Relaxed structures from a DFT study of the reaction RuO4 → RuO3* + O* at a full inhibitor layer of benzenethiol (bound by PhSH → C6H5S* + ½ H2; 2.8 per nm²), less one molecule per cell, on bare TiN(100)

They can include metastable forms and reference structures, such as a clean host or a free molecule. Learned potentials proposed many of the starting structures, and made any amorphous part.

A slab (C30H25N80O4RuS5Ti80), relaxed in r2SCAN+rVV10 with the first 80 atoms held:
225
Lattice="13.3585 0 0 0 13.3585 0 0 0 27.5" pbc="T T F"
N 0 0 6
N 6.679 0 6
Ti 4.676 0.668 6
Ti 11.355 0.668 6
N 2.672 1.336 6
N 9.351 1.336 6
Ti 0.668 2.004 6
Ti 7.347 2.004 6
N 5.343 2.672 6
N 12.023 2.672 6
Ti 3.34 3.34 6
Ti 10.019 3.34 6
N 1.336 4.008 6
N 8.015 4.008 6
Ti 6.011 4.676 6
Ti 12.691 4.676 6
N 4.008 5.343 6
N 10.687 5.343 6
Ti 2.004 6.011 6
Ti 8.683 6.011 6
N 0 6.679 6
N 6.679 6.679 6
Ti 4.676 7.347 6
Ti 11.355 7.347 6
N 2.672 8.015 6
N 9.351 8.015 6
Ti 0.668 8.683 6
Ti 7.347 8.683 6
N 5.343 9.351 6
N 12.023 9.351 6
Ti 3.34 10.019 6
Ti 10.019 10.019 6
N 1.336 10.687 6
N 8.015 10.687 6
Ti 6.011 11.355 6
Ti 12.691 11.355 6
N 4.008 12.023 6
N 10.687 12.023 6
Ti 2.004 12.691 6
Ti 8.683 12.691 6
Ti 0 0 8.112
Ti 6.679 0 8.112
N 4.676 0.668 8.112
N 11.355 0.668 8.112
Ti 2.672 1.336 8.112
Ti 9.351 1.336 8.112
N 0.668 2.004 8.112
N 7.347 2.004 8.112
Ti 5.343 2.672 8.112
Ti 12.023 2.672 8.112
N 3.34 3.34 8.112
N 10.019 3.34 8.112
Ti 1.336 4.008 8.112
Ti 8.015 4.008 8.112
N 6.011 4.676 8.112
N 12.691 4.676 8.112
Ti 4.008 5.343 8.112
Ti 10.687 5.343 8.112
N 2.004 6.011 8.112
N 8.683 6.011 8.112
Ti 0 6.679 8.112
Ti 6.679 6.679 8.112
N 4.676 7.347 8.112
N 11.355 7.347 8.112
Ti 2.672 8.015 8.112
Ti 9.351 8.015 8.112
N 0.668 8.683 8.112
N 7.347 8.683 8.112
Ti 5.343 9.351 8.112
Ti 12.023 9.351 8.112
N 3.34 10.019 8.112
N 10.019 10.019 8.112
Ti 1.336 10.687 8.112
Ti 8.015 10.687 8.112
N 6.011 11.355 8.112
N 12.691 11.355 8.112
Ti 4.008 12.023 8.112
Ti 10.687 12.023 8.112
N 2.004 12.691 8.112
N 8.683 12.691 8.112
Ti 11.341 0.647 10.189
Ti 4.666 0.664 10.216
N 2.67 1.342 10.243
Ti 0.677 2.014 10.223
Ti 7.356 1.985 10.235
N 5.347 2.673 10.235
N 12.025 2.678 10.237
Ti 10.016 3.342 10.233
Ti 3.341 3.379 10.215
N 1.329 4.014 10.24
Ti 6.011 4.684 10.222
Ti 12.686 4.72 10.223
Ti 1.989 6.01 10.231
Ti 8.713 6.017 10.235
N 6.686 6.676 10.247
Ti 4.669 7.325 10.237
Ti 0.638 8.699 10.244
Ti 7.372 8.672 10.225
Ti 3.335 10.037 10.231
Ti 10.051 10.002 10.24
Ti 12.686 11.327 10.231
Ti 6.001 11.355 10.208
Ti 2.009 12.664 10.225
Ti 8.672 12.68 10.232
N 0.005 13.352 10.248
N 9.349 1.327 10.254
N 8.015 4.005 10.258
N 10.69 5.345 10.255
N 4.003 5.351 10.256
N 13.356 6.692 10.259
Ti 11.357 7.361 10.277
N 2.665 8.023 10.254
N 9.359 8.013 10.267
N 5.345 9.34 10.256
N 12.023 9.349 10.253
N 1.336 10.685 10.262
N 8.022 10.677 10.255
N 4.009 12.027 10.263
N 10.681 12.015 10.269
N 6.673 13.355 10.259
Ti 0.01 0.008 12.244
N 11.391 0.696 12.201
Ti 5.346 2.687 12.226
Ti 12.031 2.658 12.223
Ti 6.671 6.663 12.244
Ti 2.685 8.014 12.247
N 6.028 11.307 12.212
N 4.65 0.73 12.268
Ti 9.351 1.292 12.306
Ti 2.657 1.359 12.266
N 0.668 2.007 12.334
N 3.342 3.341 12.271
N 10.023 3.302 12.328
Ti 1.324 3.995 12.276
Ti 8.015 3.968 12.282
N 6.026 4.67 12.333
N 12.695 4.656 12.308
N 1.989 6.024 12.324
N 8.669 5.98 12.325
N 11.359 7.335 12.332
N 0.705 8.711 12.323
N 7.35 8.671 12.347
Ti 5.335 9.344 12.286
N 3.359 10.015 12.33
N 10.001 10.061 12.327
Ti 8.006 10.684 12.273
N 12.674 11.381 12.317
N 2.018 12.719 12.334
N 8.638 12.669 12.324
Ti 6.648 13.356 12.346
N 7.339 1.985 12.395
Ti 4.008 5.335 12.435
Ti 10.688 5.292 12.367
N 4.673 7.342 12.38
Ti 4.038 12.066 12.354
Ti 10.674 12.071 12.389
Ti 1.388 10.706 12.468
Ti 0.037 6.68 12.587
Ti 9.31 8 12.586
Ti 12.037 9.427 12.702
O 13.134 6.724 14.335
O 9.578 7.827 14.325
O 11.95 9.259 14.397
S 10.701 0.066 14.578
H 9.109 2.8 14.59
S 5.332 12.717 14.555
Ru 11.358 7.306 14.847
H 2.465 8.427 14.82
S 1.481 11.208 14.814
S 10.821 5.042 14.921
S 3.868 5.073 14.855
C 2.719 3.744 15.024
H 3.998 10.226 14.966
C 5.946 11.136 15.001
H 4.256 2.227 15.092
C 3.186 2.416 15.112
C 1.335 3.964 15.104
H 0.945 4.978 15.083
C 5.063 10.046 15.063
C 8.557 3.531 15.168
C 7.315 10.928 15.208
H 7.994 11.774 15.202
C 2.305 1.355 15.304
C 0.46 2.89 15.327
C 5.552 8.769 15.35
H 2.692 0.346 15.403
C 0.933 1.592 15.429
H 6.855 2.255 15.432
H 12.758 3.098 15.44
H 4.859 7.936 15.427
C 9.186 4.735 15.517
C 7.784 9.655 15.514
H 0.253 0.765 15.608
C 6.91 8.574 15.57
C 7.31 3.206 15.696
C 1.868 8.606 15.715
H 8.838 9.507 15.695
H 7.293 7.585 15.777
H 11.273 10.874 15.795
C 1.274 9.853 15.917
C 10.132 12.686 16.081
C 8.563 5.592 16.423
H 2.199 6.634 16.464
O 11.381 7.563 16.53
C 10.606 11.423 16.452
C 6.686 4.068 16.588
H 8.916 1.008 16.656
H 9.066 6.503 16.724
C 1.727 7.591 16.65
C 9.272 0.024 16.936
H 5.719 3.82 17.004
C 7.323 5.25 16.952
C 0.546 10.067 17.093
H 0.084 11.033 17.259
H 6.848 5.919 17.661
C 10.21 10.864 17.661
C 0.988 7.808 17.806
H 10.58 9.878 17.924
C 0.402 9.051 18.023
C 8.878 12.809 18.138
H 0.864 7.012 18.529
C 9.342 11.55 18.504
H 8.204 13.352 18.791
H 13.178 9.229 18.919
H 9.028 11.107 19.441

A slab (C30H25N80O4RuS5Ti80), relaxed in r2SCAN+rVV10 with the first 80 atoms held:
225
Lattice="13.3585 0 0 0 13.3585 0 0 0 27.5" pbc="T T F"
N 0 0 6
N 6.679 0 6
Ti 4.676 0.668 6
Ti 11.355 0.668 6
N 2.672 1.336 6
N 9.351 1.336 6
Ti 0.668 2.004 6
Ti 7.347 2.004 6
N 5.343 2.672 6
N 12.023 2.672 6
Ti 3.34 3.34 6
Ti 10.019 3.34 6
N 1.336 4.008 6
N 8.015 4.008 6
Ti 6.011 4.676 6
Ti 12.691 4.676 6
N 4.008 5.343 6
N 10.687 5.343 6
Ti 2.004 6.011 6
Ti 8.683 6.011 6
N 0 6.679 6
N 6.679 6.679 6
Ti 4.676 7.347 6
Ti 11.355 7.347 6
N 2.672 8.015 6
N 9.351 8.015 6
Ti 0.668 8.683 6
Ti 7.347 8.683 6
N 5.343 9.351 6
N 12.023 9.351 6
Ti 3.34 10.019 6
Ti 10.019 10.019 6
N 1.336 10.687 6
N 8.015 10.687 6
Ti 6.011 11.355 6
Ti 12.691 11.355 6
N 4.008 12.023 6
N 10.687 12.023 6
Ti 2.004 12.691 6
Ti 8.683 12.691 6
Ti 0 0 8.112
Ti 6.679 0 8.112
N 4.676 0.668 8.112
N 11.355 0.668 8.112
Ti 2.672 1.336 8.112
Ti 9.351 1.336 8.112
N 0.668 2.004 8.112
N 7.347 2.004 8.112
Ti 5.343 2.672 8.112
Ti 12.023 2.672 8.112
N 3.34 3.34 8.112
N 10.019 3.34 8.112
Ti 1.336 4.008 8.112
Ti 8.015 4.008 8.112
N 6.011 4.676 8.112
N 12.691 4.676 8.112
Ti 4.008 5.343 8.112
Ti 10.687 5.343 8.112
N 2.004 6.011 8.112
N 8.683 6.011 8.112
Ti 0 6.679 8.112
Ti 6.679 6.679 8.112
N 4.676 7.347 8.112
N 11.355 7.347 8.112
Ti 2.672 8.015 8.112
Ti 9.351 8.015 8.112
N 0.668 8.683 8.112
N 7.347 8.683 8.112
Ti 5.343 9.351 8.112
Ti 12.023 9.351 8.112
N 3.34 10.019 8.112
N 10.019 10.019 8.112
Ti 1.336 10.687 8.112
Ti 8.015 10.687 8.112
N 6.011 11.355 8.112
N 12.691 11.355 8.112
Ti 4.008 12.023 8.112
Ti 10.687 12.023 8.112
N 2.004 12.691 8.112
N 8.683 12.691 8.112
Ti 4.681 0.649 10.222
Ti 11.348 0.664 10.226
Ti 0.644 2.047 10.218
Ti 7.349 2.001 10.238
N 5.335 2.669 10.239
Ti 3.327 3.388 10.218
Ti 10.051 3.352 10.229
N 1.328 4.01 10.245
Ti 6.003 4.678 10.211
Ti 1.977 5.986 10.238
Ti 8.689 5.993 10.233
N 6.68 6.68 10.235
Ti 4.657 7.311 10.234
Ti 11.376 7.323 10.226
N 9.359 8.018 10.248
Ti 0.673 8.689 10.244
Ti 7.345 8.69 10.213
N 5.338 9.339 10.242
N 12.025 9.346 10.244
Ti 3.344 10.038 10.234
Ti 10.035 10.047 10.24
N 8.019 10.683 10.239
Ti 12.696 11.347 10.223
Ti 6.01 11.359 10.205
Ti 2.001 12.666 10.221
Ti 8.677 12.675 10.239
N 0.004 0.007 10.257
N 6.681 -0.001 10.258
N 2.667 1.341 10.251
N 9.349 1.335 10.252
N 12.02 2.676 10.257
N 8.018 4 10.255
Ti 12.697 4.68 10.267
N 4.002 5.346 10.258
N 10.69 5.344 10.254
N 0.001 6.683 10.26
N 2.672 8.012 10.261
N 1.341 10.68 10.258
N 4.006 12.023 10.282
N 10.689 12.029 10.264
Ti 2.673 1.335 12.237
Ti 5.355 2.669 12.23
Ti 6.682 6.679 12.227
Ti 9.336 8.027 12.239
N 6.029 11.3 12.183
N 4.656 0.701 12.313
N 11.352 0.691 12.311
Ti 9.324 1.328 12.255
N 0.682 1.972 12.291
N 3.343 3.339 12.315
N 9.995 3.334 12.312
Ti 7.998 3.995 12.298
N 6.031 4.666 12.295
N 12.673 4.687 12.311
N 2.023 6.032 12.285
N 8.66 6.027 12.34
N 11.335 7.366 12.321
Ti 2.689 8.017 12.261
N 7.348 8.676 12.314
Ti 5.362 9.336 12.275
Ti 12.011 9.368 12.26
N 3.366 9.997 12.329
Ti 8.033 10.669 12.282
N 12.71 11.344 12.281
N 2.007 12.729 12.298
Ti 13.35 13.344 12.258
N 7.34 1.987 12.376
Ti 10.637 5.372 12.354
N 4.678 7.343 12.372
N 0.672 8.688 12.367
N 10.024 10.023 12.383
Ti 1.374 10.714 12.42
Ti 4.031 12.034 12.403
Ti 10.692 12.027 12.448
N 8.672 12.687 12.352
Ti 6.651 13.347 12.351
Ti 4.034 5.331 12.474
Ti 12.005 2.641 12.575
Ti 1.387 3.99 12.639
Ti -0.001 6.715 12.584
O 12.114 2.918 14.319
O 1.185 4.038 14.335
O 13.251 6.449 14.334
H 4.569 2.341 14.494
H 12.515 9.975 14.497
S 5.597 12.525 14.611
H 7.691 5.364 14.711
H 1.237 8.491 14.653
S 1.788 11.376 14.741
S 11.119 12.545 14.789
Ru 12.688 4.668 14.871
S 4.196 5.3 14.892
S 10.506 5.475 14.949
C 6.303 10.941 14.875
H 8.366 11.603 14.931
C 8.023 4.381 15.031
C 5.459 9.816 14.984
H 4.385 9.961 14.963
C 7.694 10.747 14.963
C 3.811 2.54 15.247
H 6.038 3.653 15.171
C 8.207 9.47 15.238
C 7.078 3.403 15.322
C 9.381 4.16 15.306
C 5.985 8.556 15.284
H 9.278 9.346 15.345
H 3.336 0.451 15.426
H 5.304 7.724 15.438
C 7.36 8.383 15.423
C 11.853 9.917 15.363
C 1.781 8.726 15.56
C 3.558 3.846 15.68
H 7.774 7.419 15.697
C 3.134 1.454 15.787
H 12.366 7.885 15.808
C 11.165 11.072 15.759
C 7.464 2.182 15.857
C 9.764 2.948 15.884
C 2.101 10.055 15.852
H 6.724 1.422 16.075
C 8.809 1.967 16.137
H 10.798 2.768 16.135
C 11.828 8.764 16.14
H 1.785 6.698 16.202
C 2.071 7.71 16.459
H 9.133 1.027 16.568
O 12.928 4.62 16.552
C 2.222 1.647 16.82
C 2.711 4.008 16.779
C 10.509 11.058 16.995
C 2.722 10.347 17.075
H 1.673 0.805 17.222
H 2.521 5.003 17.16
C 2.051 2.923 17.339
C 11.132 8.752 17.344
H 2.978 11.374 17.308
H 9.995 11.951 17.329
C 2.701 8.003 17.663
C 10.494 9.909 17.777
H 11.11 7.85 17.944
C 3.021 9.325 17.964
H 1.366 3.092 18.16
H 2.936 7.213 18.366
H 9.97 9.919 18.725
H 3.509 9.564 18.902

A slab (C30H25N80O4RuS5Ti80), relaxed in r2SCAN+rVV10 with the first 80 atoms held:
225
Lattice="13.3585 0 0 0 13.3585 0 0 0 27.5" pbc="T T F"
N 0 0 6
N 6.679 0 6
Ti 4.676 0.668 6
Ti 11.355 0.668 6
N 2.672 1.336 6
N 9.351 1.336 6
Ti 0.668 2.004 6
Ti 7.347 2.004 6
N 5.343 2.672 6
N 12.023 2.672 6
Ti 3.34 3.34 6
Ti 10.019 3.34 6
N 1.336 4.008 6
N 8.015 4.008 6
Ti 6.011 4.676 6
Ti 12.691 4.676 6
N 4.008 5.343 6
N 10.687 5.343 6
Ti 2.004 6.011 6
Ti 8.683 6.011 6
N 0 6.679 6
N 6.679 6.679 6
Ti 4.676 7.347 6
Ti 11.355 7.347 6
N 2.672 8.015 6
N 9.351 8.015 6
Ti 0.668 8.683 6
Ti 7.347 8.683 6
N 5.343 9.351 6
N 12.023 9.351 6
Ti 3.34 10.019 6
Ti 10.019 10.019 6
N 1.336 10.687 6
N 8.015 10.687 6
Ti 6.011 11.355 6
Ti 12.691 11.355 6
N 4.008 12.023 6
N 10.687 12.023 6
Ti 2.004 12.691 6
Ti 8.683 12.691 6
Ti 0 0 8.112
Ti 6.679 0 8.112
N 4.676 0.668 8.112
N 11.355 0.668 8.112
Ti 2.672 1.336 8.112
Ti 9.351 1.336 8.112
N 0.668 2.004 8.112
N 7.347 2.004 8.112
Ti 5.343 2.672 8.112
Ti 12.023 2.672 8.112
N 3.34 3.34 8.112
N 10.019 3.34 8.112
Ti 1.336 4.008 8.112
Ti 8.015 4.008 8.112
N 6.011 4.676 8.112
N 12.691 4.676 8.112
Ti 4.008 5.343 8.112
Ti 10.687 5.343 8.112
N 2.004 6.011 8.112
N 8.683 6.011 8.112
Ti 0 6.679 8.112
Ti 6.679 6.679 8.112
N 4.676 7.347 8.112
N 11.355 7.347 8.112
Ti 2.672 8.015 8.112
Ti 9.351 8.015 8.112
N 0.668 8.683 8.112
N 7.347 8.683 8.112
Ti 5.343 9.351 8.112
Ti 12.023 9.351 8.112
N 3.34 10.019 8.112
N 10.019 10.019 8.112
Ti 1.336 10.687 8.112
Ti 8.015 10.687 8.112
N 6.011 11.355 8.112
N 12.691 11.355 8.112
Ti 4.008 12.023 8.112
Ti 10.687 12.023 8.112
N 2.004 12.691 8.112
N 8.683 12.691 8.112
Ti 11.34 0.645 10.189
Ti 4.67 0.684 10.228
N 2.663 1.332 10.237
Ti 0.666 2.01 10.219
Ti 7.337 1.989 10.238
N 12.021 2.677 10.236
Ti 10.018 3.341 10.231
Ti 3.341 3.356 10.195
N 1.326 4.014 10.235
Ti 6.013 4.673 10.219
Ti 12.68 4.721 10.219
Ti 1.993 6.017 10.242
Ti 8.719 6.023 10.229
N 6.687 6.678 10.244
Ti 4.665 7.339 10.241
Ti 7.381 8.68 10.221
Ti 3.329 10.026 10.239
Ti 10.051 10.004 10.243
Ti 12.689 11.323 10.231
Ti 6.002 11.361 10.21
Ti 2.009 12.662 10.23
Ti 8.67 12.681 10.234
N 0.001 13.348 10.249
N 6.67 0.001 10.259
N 9.343 1.33 10.253
N 5.343 2.679 10.254
N 8.016 4.006 10.254
N 4.004 5.348 10.259
N 10.689 5.346 10.254
N 0.001 6.689 10.262
Ti 11.363 7.362 10.28
N 2.667 8.019 10.26
N 9.364 8.016 10.268
Ti 0.65 8.692 10.258
N 5.348 9.345 10.251
N 12.026 9.348 10.253
N 1.338 10.681 10.263
N 8.023 10.682 10.256
N 4.011 12.03 10.267
N 10.682 12.015 10.27
Ti 13.355 0.006 12.245
N 11.377 0.696 12.208
Ti 12.023 2.657 12.223
N 3.284 3.32 12.175
Ti 6.677 6.674 12.234
N 6.029 11.309 12.214
N 4.641 0.736 12.279
Ti 2.639 1.342 12.265
Ti 9.349 1.299 12.293
N 0.655 2.002 12.335
Ti 5.321 2.716 12.331
N 10.016 3.303 12.329
Ti 1.319 3.987 12.27
Ti 8.014 3.973 12.268
N 6.052 4.694 12.3
N 12.692 4.654 12.307
Ti 4.027 5.323 12.345
N 8.673 5.984 12.317
N 11.365 7.331 12.334
Ti 2.694 8.002 12.295
N 0.702 8.699 12.316
Ti 5.349 9.344 12.263
N 3.376 10.024 12.328
N 10.005 10.062 12.33
Ti 8.007 10.695 12.287
N 12.682 11.377 12.325
N 8.642 12.682 12.322
Ti 6.643 0.024 12.351
N 7.332 1.999 12.405
Ti 10.683 5.295 12.372
N 2.011 6.006 12.366
N 4.685 7.334 12.4
N 7.352 8.676 12.351
Ti 4.045 12.061 12.353
Ti 10.677 12.065 12.393
N 2.011 12.708 12.361
Ti 1.391 10.71 12.457
Ti 0.046 6.67 12.603
Ti 9.313 8.004 12.579
Ti 12.043 9.421 12.706
O 13.141 6.699 14.347
O 9.584 7.807 14.314
H 3.287 8.635 14.384
O 11.944 9.238 14.4
S 5.42 12.756 14.548
S 4.455 3.996 14.569
S 10.765 13.356 14.606
H 9.072 2.79 14.682
Ru 11.356 7.281 14.836
C 2.918 3.209 14.887
H 1.711 5.011 14.889
S 10.811 5.029 14.91
S 1.459 10.871 14.851
H 8.168 11.957 14.945
H 3.8 1.248 15.043
C 1.713 3.93 14.971
C 6.139 11.234 15.016
C 2.875 1.813 15.054
C 2.551 8.333 15.131
C 7.532 11.09 15.085
H 4.241 10.272 15.249
C 0.529 3.273 15.319
C 8.581 3.511 15.326
C 5.316 10.13 15.26
C 1.679 1.17 15.382
H 12.987 3.864 15.442
H 1.687 0.097 15.548
C 0.504 1.9 15.535
H 3.492 6.434 15.472
H 9.158 9.77 15.534
C 8.085 9.867 15.452
C 9.222 4.724 15.612
C 5.886 8.905 15.609
C 1.598 9.267 15.559
H 6.916 2.231 15.749
C 7.263 8.774 15.71
H 12.941 1.403 15.812
C 2.723 7.127 15.801
H 5.24 8.061 15.828
H 11.592 10.901 15.877
C 7.399 3.175 15.975
H 7.703 7.823 15.972
C 10.313 12.613 16.148
O 11.381 7.534 16.526
C 10.9 11.407 16.541
C 8.676 5.586 16.561
H 8.965 0.839 16.703
C 0.799 8.942 16.657
H 9.205 6.496 16.816
C 6.85 4.04 16.915
C 1.923 6.817 16.892
H 0.046 9.645 16.987
C 9.412 13.256 17.002
C 7.493 5.239 17.204
C 0.96 7.729 17.311
H 5.928 3.78 17.417
H 2.049 5.873 17.409
C 10.564 10.842 17.765
H 7.078 5.91 17.947
H 11.003 9.889 18.042
H 0.316 7.492 18.148
C 9.087 12.683 18.224
C 9.656 11.473 18.608
H 8.381 13.185 18.877
H 9.392 11.026 19.558

A slab (C30H25N80S5Ti80), relaxed in r2SCAN+rVV10 with the first 80 atoms held:
220
Lattice="13.3585 0 0 0 13.3585 0 0 0 27.5" pbc="T T F"
N 0 0 6
N 6.679 0 6
Ti 4.676 0.668 6
Ti 11.355 0.668 6
N 2.672 1.336 6
N 9.351 1.336 6
Ti 0.668 2.004 6
Ti 7.347 2.004 6
N 5.343 2.672 6
N 12.023 2.672 6
Ti 3.34 3.34 6
Ti 10.019 3.34 6
N 1.336 4.008 6
N 8.015 4.008 6
Ti 6.011 4.676 6
Ti 12.691 4.676 6
N 4.008 5.343 6
N 10.687 5.343 6
Ti 2.004 6.011 6
Ti 8.683 6.011 6
N 0 6.679 6
N 6.679 6.679 6
Ti 4.676 7.347 6
Ti 11.355 7.347 6
N 2.672 8.015 6
N 9.351 8.015 6
Ti 0.668 8.683 6
Ti 7.347 8.683 6
N 5.343 9.351 6
N 12.023 9.351 6
Ti 3.34 10.019 6
Ti 10.019 10.019 6
N 1.336 10.687 6
N 8.015 10.687 6
Ti 6.011 11.355 6
Ti 12.691 11.355 6
N 4.008 12.023 6
N 10.687 12.023 6
Ti 2.004 12.691 6
Ti 8.683 12.691 6
Ti 0 0 8.112
Ti 6.679 0 8.112
N 4.676 0.668 8.112
N 11.355 0.668 8.112
Ti 2.672 1.336 8.112
Ti 9.351 1.336 8.112
N 0.668 2.004 8.112
N 7.347 2.004 8.112
Ti 5.343 2.672 8.112
Ti 12.023 2.672 8.112
N 3.34 3.34 8.112
N 10.019 3.34 8.112
Ti 1.336 4.008 8.112
Ti 8.015 4.008 8.112
N 6.011 4.676 8.112
N 12.691 4.676 8.112
Ti 4.008 5.343 8.112
Ti 10.687 5.343 8.112
N 2.004 6.011 8.112
N 8.683 6.011 8.112
Ti 0 6.679 8.112
Ti 6.679 6.679 8.112
N 4.676 7.347 8.112
N 11.355 7.347 8.112
Ti 2.672 8.015 8.112
Ti 9.351 8.015 8.112
N 0.668 8.683 8.112
N 7.347 8.683 8.112
Ti 5.343 9.351 8.112
Ti 12.023 9.351 8.112
N 3.34 10.019 8.112
N 10.019 10.019 8.112
Ti 1.336 10.687 8.112
Ti 8.015 10.687 8.112
N 6.011 11.355 8.112
N 12.691 11.355 8.112
Ti 4.008 12.023 8.112
Ti 10.687 12.023 8.112
N 2.004 12.691 8.112
N 8.683 12.691 8.112
Ti 11.341 0.638 10.224
Ti 4.674 0.681 10.239
N 2.665 1.328 10.243
N 9.345 1.337 10.245
Ti 0.668 2.007 10.22
Ti 7.332 1.998 10.242
N 12.018 2.666 10.241
Ti 3.343 3.347 10.198
Ti 10.024 3.367 10.226
N 1.325 4.01 10.238
Ti 6.005 4.674 10.226
Ti 12.667 4.687 10.224
Ti 2.014 5.998 10.243
Ti 8.706 5.997 10.231
N 6.684 6.679 10.247
Ti 4.66 7.339 10.237
Ti 11.346 7.328 10.227
N 2.671 8.013 10.247
N 9.357 8.021 10.249
Ti 0.686 8.714 10.244
Ti 7.356 8.688 10.219
N 5.344 9.347 10.243
N 12.026 9.346 10.248
Ti 3.34 10.026 10.239
Ti 10.034 10.05 10.244
N 8.019 10.684 10.243
Ti 6.014 11.364 10.212
Ti 12.701 11.353 10.225
Ti 2.002 12.658 10.243
Ti 8.673 12.678 10.236
N 0.002 -0.001 10.252
N 6.674 0.003 10.264
N 5.341 2.676 10.263
N 8.01 4.004 10.253
N 4.008 5.342 10.257
N 10.687 5.346 10.255
N 0.005 6.689 10.251
N 1.343 10.686 10.259
N 4.011 12.03 10.272
N 10.688 12.022 10.259
Ti 9.337 1.316 12.236
Ti 12.026 2.677 12.234
N 3.283 3.319 12.184
Ti 6.683 6.688 12.237
Ti 13.355 6.682 12.241
N 6.03 11.311 12.203
N 4.65 0.717 12.318
N 11.351 0.696 12.32
Ti 2.639 1.337 12.272
N 0.653 2.001 12.326
Ti 5.324 2.706 12.338
N 10.025 3.326 12.324
Ti 1.32 4.002 12.276
Ti 8.016 4.002 12.28
N 6.045 4.695 12.31
N 12.694 4.677 12.345
Ti 4.018 5.321 12.344
N 11.366 7.363 12.341
Ti 2.667 7.991 12.275
Ti 9.36 8.011 12.252
N 7.352 8.677 12.319
Ti 5.358 9.34 12.269
Ti 12.021 9.366 12.261
N 3.371 10.014 12.322
Ti 8.029 10.676 12.288
N 12.708 11.345 12.287
Ti 4.044 12.056 12.346
N 8.672 12.695 12.35
Ti 13.347 13.349 12.263
Ti 6.649 0.012 12.362
N 7.338 2.004 12.403
Ti 10.677 5.342 12.442
N 1.999 6.008 12.382
N 8.671 6.018 12.35
N 4.68 7.333 12.389
N 0.67 8.676 12.378
N 10.027 10.021 12.38
Ti 1.382 10.686 12.446
Ti 10.695 12.038 12.427
N 2.011 12.704 12.368
H 3.161 8.51 14.342
H 9.137 3.084 14.413
H 12.378 9.972 14.471
S 4.415 3.993 14.615
S 5.579 12.644 14.633
S 11.084 12.561 14.799
C 2.866 3.218 14.901
H 1.698 5.035 14.903
S 10.688 5.521 14.883
S 1.572 10.921 14.873
C 6.275 11.064 14.934
H 8.348 11.69 14.924
C 1.665 3.953 14.969
C 7.665 10.845 14.972
H 3.708 1.234 15.054
C 2.793 1.819 15.054
C 5.416 9.959 15.08
H 4.347 10.141 15.104
C 8.644 3.652 15.193
C 2.535 8.33 15.218
C 8.165 9.556 15.197
C 1.575 1.197 15.342
C 0.453 3.317 15.264
C 5.934 8.683 15.312
H 9.236 9.41 15.254
C 11.718 9.914 15.337
H 12.91 3.919 15.354
C 7.309 8.476 15.373
H 1.557 0.123 15.497
C 0.404 1.941 15.459
H 7.101 2.194 15.495
H 3.343 6.37 15.542
H 5.253 7.854 15.472
C 9.242 4.847 15.624
H 7.708 7.486 15.562
H 12.827 1.446 15.697
H 12.144 7.85 15.734
C 1.762 9.39 15.711
C 7.533 3.126 15.845
C 11.086 11.089 15.765
C 2.704 7.154 15.937
C 11.654 8.749 16.086
C 8.691 5.491 16.739
C 6.991 3.783 16.942
C 1.183 9.233 16.978
C 10.443 11.077 17.008
H 9.146 6.408 17.094
C 2.088 7 17.173
C 10.978 8.74 17.302
H 6.12 3.381 17.442
C 7.58 4.963 17.384
H 0.596 10.045 17.387
H 9.963 11.982 17.361
H 2.21 6.08 17.731
C 1.341 8.053 17.691
C 10.395 9.913 17.767
H 10.935 7.83 17.89
H 7.17 5.483 18.243
H 0.868 7.956 18.661
H 9.88 9.923 18.721
